Relaxed structures: P21/m MoTe2(001) on Pm-3m Ni3Si(110)

3 cells of MoTe2(001) on 4 of Ni3Si(110), with [010] along [001]; the film is strained by +3.0% and −1.1% in the plane and −0.7% along its normal. The learned potential PET-MAD placed the film on the substrate, for up to three pairs of terminations. DFT then relaxed up to 6 Å on each side of the interface, with the rest of the substrate held and the rest of the film rigid, and the same atoms of each slab alone.

The interface (12 Mo, 60 Ni, 20 Si and 24 Te atoms), relaxed in r2SCAN+rVV10:
116
Lattice="3.4579 0 0 0 19.5608 0 0 0 38.4" pbc="T T F"
Ni 3.457 0.004 7.411
Ni 3.457 4.894 7.411
Ni 3.457 9.784 7.411
Ni 3.457 14.674 7.411
Si 0.001 2.448 7.509
Si 0.001 7.338 7.509
Si 0.001 12.228 7.509
Si 0.001 17.119 7.509
Ni 1.729 1.234 8.519
Ni 1.728 3.662 8.519
Ni 1.729 6.124 8.519
Ni 1.728 8.552 8.519
Ni 1.729 11.014 8.519
Ni 1.728 13.442 8.519
Ni 1.729 15.905 8.519
Ni 1.728 18.332 8.519
Si 0.002 0.002 9.775
Ni 3.458 2.447 9.826
Si 0.002 4.892 9.775
Ni 3.458 7.337 9.826
Si 0.002 9.782 9.775
Ni 3.458 12.227 9.826
Si 0.002 14.672 9.775
Ni 3.458 17.117 9.826
Ni 1.728 1.218 10.999
Ni 1.729 3.673 10.999
Ni 1.728 6.108 10.999
Ni 1.729 8.563 10.999
Ni 1.728 10.998 10.999
Ni 1.729 13.453 10.999
Ni 1.728 15.888 10.999
Ni 1.729 18.344 10.999
Ni 0 0 12.22
Si 0 2.445 12.22
Ni 0 4.89 12.22
Si 0 7.335 12.22
Ni 0 9.78 12.22
Si 0 12.226 12.22
Ni 0 14.671 12.22
Si 0 17.116 12.22
Ni 1.729 3.654 13.439
Ni 1.729 6.095 13.437
Ni 1.73 8.551 13.417
Ni 1.729 11 13.421
Ni 1.729 13.453 13.434
Ni 1.729 15.891 13.437
Ni 1.729 18.336 13.435
Ni 1.729 1.21 13.474
Ni 0.001 7.327 14.632
Si 0.001 9.777 14.64
Ni 0.001 12.221 14.628
Si 0 0.002 14.703
Ni 0 2.435 14.702
Si 0 4.88 14.679
Si 0 14.666 14.669
Ni 3.458 17.113 14.672
Ni 1.731 8.555 15.832
Ni 1.731 10.996 15.843
Ni 1.729 3.685 15.881
Ni 1.73 6.135 15.871
Ni 1.729 13.424 15.87
Ni 1.728 15.88 15.874
Ni 1.728 18.341 15.868
Ni 1.729 1.25 15.969
Ni 0.003 9.78 17.029
Si 0.002 12.186 17.027
Ni 3.457 0.01 17.113
Ni 0.001 4.899 17.086
Si 0.001 7.369 17.051
Ni 3.457 14.63 17.079
Si 3.457 17.069 17.127
Si 0 2.43 17.199
Ni 1.731 8.572 18.212
Ni 1.729 3.594 18.274
Ni 1.729 6.104 18.285
Ni 1.734 11 18.262
Ni 1.726 13.424 18.321
Ni 1.728 15.88 18.257
Ni 1.728 18.281 18.262
Ni 1.728 1.185 18.497
Te 3.457 19.183 20.013
Te 0 5.991 20.067
Te 3.453 12.763 20.063
Te 1.726 9.457 20.559
Te 1.728 2.86 20.661
Te 1.726 15.992 20.701
Mo 1.728 0.392 22.029
Mo 1.728 6.915 21.973
Mo 3.456 11.047 22.109
Mo 1.725 13.49 22.054
Mo 3.457 4.447 22.197
Mo 3.455 17.604 22.214
Te 3.457 8.504 23.474
Te 3.456 1.943 23.583
Te 3.454 15.052 23.592
Te 1.728 5.272 24.099
Te 1.726 11.729 24.071
Te 1.726 18.297 24.154
Te 1.731 2.576 27.117
Te 1.731 9.096 27.117
Te 1.731 15.616 27.117
Te 3.451 5.866 27.731
Te 3.451 12.387 27.731
Te 3.451 18.907 27.731
Mo 3.457 1.882 29.061
Mo 3.457 8.402 29.061
Mo 3.457 14.922 29.061
Mo 1.73 4.239 29.247
Mo 1.73 10.759 29.247
Mo 1.73 17.28 29.247
Te 1.729 0.249 30.606
Te 1.729 6.769 30.606
Te 1.729 13.29 30.606
Te 3.458 3.53 31.188
Te 3.458 10.05 31.188
Te 3.458 16.57 31.188

The strained slab of P21/m MoTe2(001) alone (12 Mo and 24 Te atoms), relaxed in r2SCAN+rVV10:
36
Lattice="3.4579 0 0 0 19.5608 0 0 0 24" pbc="T T F"
Te 3.454 6.241 6.487
Te 3.454 12.762 6.487
Te 3.454 19.282 6.487
Te 1.724 2.94 7.061
Te 1.724 9.461 7.061
Te 1.725 15.981 7.06
Mo 1.725 0.404 8.424
Mo 1.725 6.925 8.424
Mo 1.725 13.445 8.424
Mo 3.454 4.557 8.614
Mo 3.454 11.078 8.614
Mo 3.454 17.598 8.613
Te 3.455 2.018 9.951
Te 3.455 8.539 9.951
Te 3.455 15.059 9.952
Te 1.724 5.256 10.551
Te 1.725 11.777 10.551
Te 1.725 18.296 10.551
Te 1.73 2.625 13.39
Te 1.73 9.145 13.39
Te 1.73 15.665 13.39
Te 3.45 5.915 14.004
Te 3.45 12.436 14.004
Te 3.45 18.956 14.004
Mo 3.456 1.931 15.334
Mo 3.456 8.451 15.334
Mo 3.456 14.971 15.334
Mo 1.729 4.288 15.52
Mo 1.729 10.808 15.52
Mo 1.729 17.329 15.52
Te 1.728 0.298 16.879
Te 1.728 6.818 16.879
Te 1.728 13.339 16.879
Te 3.457 3.579 17.462
Te 3.457 10.099 17.462
Te 3.457 16.619 17.462

The interface (12 Mo, 60 Ni, 20 Si and 24 Te atoms), relaxed in r2SCAN+rVV10:
116
Lattice="3.4579 0 0 0 19.5608 0 0 0 38.4" pbc="T T F"
Ni 3.457 0.004 7.397
Ni 3.457 4.894 7.397
Ni 3.457 9.784 7.397
Ni 3.457 14.674 7.397
Si 0.001 2.448 7.495
Si 0.001 7.338 7.495
Si 0.001 12.228 7.495
Si 0.001 17.119 7.495
Ni 1.729 1.234 8.505
Ni 1.728 3.662 8.505
Ni 1.729 6.124 8.505
Ni 1.728 8.552 8.505
Ni 1.729 11.014 8.505
Ni 1.728 13.442 8.505
Ni 1.729 15.905 8.505
Ni 1.728 18.332 8.505
Si 0.002 0.002 9.761
Ni 3.458 2.447 9.811
Si 0.002 4.892 9.761
Ni 3.458 7.337 9.811
Si 0.002 9.782 9.761
Ni 3.458 12.227 9.811
Si 0.002 14.672 9.761
Ni 3.458 17.117 9.811
Ni 1.728 1.218 10.985
Ni 1.729 3.673 10.985
Ni 1.728 6.108 10.985
Ni 1.729 8.563 10.985
Ni 1.728 10.998 10.985
Ni 1.729 13.453 10.985
Ni 1.728 15.888 10.985
Ni 1.729 18.344 10.985
Ni 0 0 12.206
Si 0 2.445 12.206
Ni 0 4.89 12.206
Si 0 7.335 12.206
Ni 0 9.78 12.206
Si 0 12.226 12.206
Ni 0 14.671 12.206
Si 0 17.116 12.206
Ni 1.729 1.217 13.421
Ni 1.729 3.669 13.406
Ni 1.729 6.119 13.402
Ni 1.729 8.576 13.422
Ni 1.729 11.017 13.424
Ni 1.729 15.896 13.421
Ni 1.729 18.34 13.424
Ni 1.729 13.461 13.461
Ni 0 2.448 14.616
Si 0 4.893 14.624
Ni 0 7.344 14.617
Si 3.458 0.004 14.657
Si 0 9.789 14.664
Ni 3.458 12.235 14.688
Si 3.458 14.668 14.689
Ni 3.458 17.119 14.659
Ni 1.729 3.676 15.825
Ni 1.729 6.116 15.815
Ni 1.728 1.248 15.859
Ni 1.728 8.535 15.857
Ni 1.728 10.984 15.865
Ni 1.728 15.889 15.854
Ni 1.728 18.351 15.861
Ni 1.728 13.418 15.956
Si 3.458 2.485 17.019
Ni 0 4.891 17.011
Si 3.457 7.3 17.038
Ni 3.457 0.04 17.067
Ni 3.457 9.77 17.071
Ni 3.457 14.659 17.099
Si 3.457 17.161 17.115
Si 3.457 12.239 17.184
Ni 1.729 3.67 18.239
Ni 1.729 6.095 18.196
Ni 1.728 15.948 18.247
Ni 1.728 18.35 18.245
Ni 1.728 1.243 18.31
Ni 1.728 8.565 18.27
Ni 1.728 11.075 18.257
Ni 1.729 13.485 18.485
Te 3.457 15.041 19.999
Te 3.456 1.89 20.06
Te 3.457 8.667 20.055
Te 1.727 5.209 20.544
Te 1.728 11.809 20.643
Te 1.727 18.237 20.691
Mo 1.727 7.749 21.966
Mo 1.727 14.272 22.019
Mo 1.726 1.173 22.055
Mo 3.456 3.618 22.093
Mo 3.456 10.221 22.176
Mo 3.456 16.621 22.198
Te 3.456 6.156 23.461
Te 3.456 12.714 23.569
Te 3.455 19.162 23.588
Te 1.727 2.957 24.06
Te 1.727 9.416 24.082
Te 1.727 15.943 24.139
Te 1.724 0.305 27.091
Te 1.724 6.826 27.091
Te 1.724 13.346 27.091
Te 0.001 3.54 27.708
Te 0.001 10.061 27.708
Te 0.001 16.581 27.708
Mo 3.454 1.006 29.029
Mo 3.454 7.526 29.029
Mo 3.454 14.046 29.029
Mo 1.732 5.168 29.213
Mo 1.732 11.688 29.213
Mo 1.732 18.208 29.213
Te 1.731 2.632 30.581
Te 1.731 9.152 30.581
Te 1.731 15.673 30.581
Te 0.004 5.873 31.155
Te 0.004 12.393 31.155
Te 0.004 18.913 31.155

The strained slab of P21/m MoTe2(001) alone (12 Mo and 24 Te atoms), relaxed in r2SCAN+rVV10:
36
Lattice="3.4579 0 0 0 19.5608 0 0 0 24" pbc="T T F"
Te 3.453 2.027 6.497
Te 3.453 8.548 6.497
Te 3.452 15.068 6.497
Te 1.724 5.347 7.067
Te 1.724 11.868 7.067
Te 1.724 18.388 7.067
Mo 1.724 1.353 8.439
Mo 1.724 7.873 8.439
Mo 1.724 14.393 8.439
Mo 3.453 3.723 8.61
Mo 3.453 10.243 8.61
Mo 3.453 16.764 8.611
Te 3.453 6.25 9.959
Te 3.453 12.771 9.959
Te 3.453 19.291 9.959
Te 1.725 3.056 10.554
Te 1.724 9.577 10.554
Te 1.724 16.097 10.554
Te 1.726 0.372 13.392
Te 1.726 6.892 13.392
Te 1.726 13.412 13.392
Te 0.002 3.607 14.009
Te 0.002 10.127 14.009
Te 0.002 16.647 14.009
Mo 3.456 1.072 15.33
Mo 3.456 7.592 15.33
Mo 3.456 14.113 15.33
Mo 1.733 5.234 15.514
Mo 1.733 11.754 15.514
Mo 1.733 18.275 15.514
Te 1.732 2.698 16.882
Te 1.732 9.219 16.882
Te 1.732 15.739 16.882
Te 0.006 5.939 17.456
Te 0.006 12.459 17.456
Te 0.006 18.98 17.456

The interface (12 Mo, 60 Ni, 20 Si and 24 Te atoms), relaxed in r2SCAN+rVV10:
116
Lattice="3.4579 0 0 0 19.5608 0 0 0 38.4" pbc="T T F"
Ni 1.73 4.085 7.206
Ni 1.73 8.975 7.206
Ni 1.73 13.865 7.206
Ni 1.73 18.755 7.206
Ni 0.001 2.481 8.186
Ni 0.001 7.371 8.186
Ni 0.001 12.261 8.186
Ni 0.001 17.151 8.186
Si 0.001 0.057 8.289
Si 0.001 4.947 8.289
Si 0.001 9.837 8.289
Si 0.001 14.727 8.289
Ni 1.728 1.178 9.315
Ni 1.728 6.068 9.315
Ni 1.728 10.958 9.315
Ni 1.728 15.849 9.315
Ni 1.729 3.602 9.482
Ni 1.729 8.492 9.482
Ni 1.729 13.383 9.482
Ni 1.729 18.273 9.482
Ni 3.457 0.012 10.648
Si 0.002 2.437 10.625
Ni 3.457 4.903 10.648
Si 0.002 7.327 10.625
Ni 3.457 9.793 10.648
Si 0.002 12.217 10.625
Ni 3.457 14.683 10.648
Si 0.002 17.108 10.625
Ni 1.729 1.244 11.827
Ni 1.729 6.135 11.827
Ni 1.729 11.025 11.827
Ni 1.729 15.915 11.827
Ni 1.729 3.684 11.876
Ni 1.729 8.575 11.876
Ni 1.729 13.465 11.876
Ni 1.729 18.355 11.876
Si 0 0 13.069
Ni 0 2.445 13.069
Si 0 4.89 13.069
Ni 0 7.335 13.069
Si 0 9.78 13.069
Ni 0 12.226 13.069
Si 0 14.671 13.069
Ni 0 17.116 13.069
Ni 1.729 1.223 14.251
Ni 1.729 3.667 14.313
Ni 1.729 6.114 14.305
Ni 1.729 8.532 14.328
Ni 1.729 10.999 14.308
Ni 1.729 13.436 14.303
Ni 1.729 15.886 14.292
Ni 1.729 18.329 14.267
Ni 0 0.004 15.448
Si 0 2.45 15.512
Ni 0 4.91 15.526
Ni 0 9.755 15.484
Si 0 12.22 15.543
Ni 0 14.661 15.501
Si 0 17.106 15.495
Si 0 7.313 15.576
Ni 1.729 1.204 16.693
Ni 1.729 18.318 16.652
Ni 1.729 3.656 16.759
Ni 1.729 6.088 16.836
Ni 1.729 8.538 16.834
Ni 1.729 10.998 16.793
Ni 1.729 13.446 16.77
Ni 1.729 15.88 16.757
Si 0 9.819 17.752
Si 0 19.542 17.769
Ni 0.001 2.339 17.926
Si 0 4.751 17.915
Si 0 14.751 17.852
Ni 0 17.149 17.943
Ni 0 12.294 18.012
Ni 0 7.244 18.179
Ni 1.729 18.567 19.022
Ni 1.729 9.94 19.191
Ni 1.73 3.564 19.251
Ni 1.729 16.02 19.268
Te 1.73 7.488 20.123
Te 1.729 1.109 20.333
Te 1.73 13.809 20.36
Te 0 17.31 20.817
Te 0.001 4.325 20.93
Te 0.001 10.82 20.899
Mo 0.001 6.822 22.153
Mo 0 0.324 22.306
Mo 1.73 9.16 22.32
Mo 0.001 13.278 22.339
Mo 1.73 15.642 22.406
Mo 1.73 2.667 22.509
Te 1.73 5.26 23.74
Te 1.73 11.637 23.827
Te 1.729 18.214 23.761
Te 0.001 8.465 24.267
Te 0.001 1.956 24.431
Te 0.001 15.033 24.371
Te 3.456 5.787 27.331
Te 3.456 12.307 27.331
Te 3.456 18.827 27.331
Te 1.732 2.502 27.948
Te 1.732 9.022 27.948
Te 1.732 15.542 27.948
Mo 1.728 6.487 29.269
Mo 1.728 13.007 29.269
Mo 1.728 19.528 29.269
Mo 0.005 4.129 29.453
Mo 0.005 10.649 29.453
Mo 0.005 17.169 29.453
Te 0.005 1.593 30.82
Te 0.005 8.114 30.82
Te 0.005 14.634 30.82
Te 1.736 4.834 31.395
Te 1.736 11.354 31.395
Te 1.736 17.874 31.395
